Relaxed crystal structures

Be2MoF6 (Amm2), relaxed in r2SCAN+U:
{"group": "Amm2", "cell": {"a": 5.479, "b": 12.489, "c": 4.629}, "sites": [["Mo", "2a", 0, 0, 0], ["Be", "4e", 0.5, 0.1828, 0.0694], ["F", "4e", 0.5, 0.2102, 0.3968], ["F", "8f", 0.2689, 0.1187, -0.006]]}

LiHgMoF6 (P-31c), relaxed in r2SCAN+U:
{"group": "P-31c", "cell": {"a": 5.332, "c": 9.767}, "sites": [["Hg", "2b", 0, 0, 0], ["Li", "2c", "1/3", "2/3", 0.25], ["Mo", "2d", "2/3", "1/3", 0.25], ["F", "12i", 0.3498, -0.0058, 0.1383]]}

CsCaMoF5 (Pmmm), relaxed in r2SCAN+U:
{"group": "Pmmm", "cell": {"a": 6.154, "b": 6.195, "c": 4.52}, "sites": [["Mo", "1a", 0, 0, 0], ["Ca", "1f", 0.5, 0.5, 0], ["Cs", "1d", 0.5, 0, 0.5], ["F", "1h", 0.5, 0.5, 0.5], ["F", "4y", 0.2508, 0.2272, 0]]}

Cs2LiMoF5 (P4/mmm), relaxed in r2SCAN+U:
{"group": "P4/mmm", "cell": {"a": 6.631, "c": 3.823}, "sites": [["Mo", "1a", 0, 0, 0], ["Li", "1c", 0.5, 0.5, 0], ["Cs", "2e", 0, 0.5, 0.5], ["F", "1d", 0.5, 0.5, 0.5], ["F", "4j", 0.2215, 0.2215, 0]]}
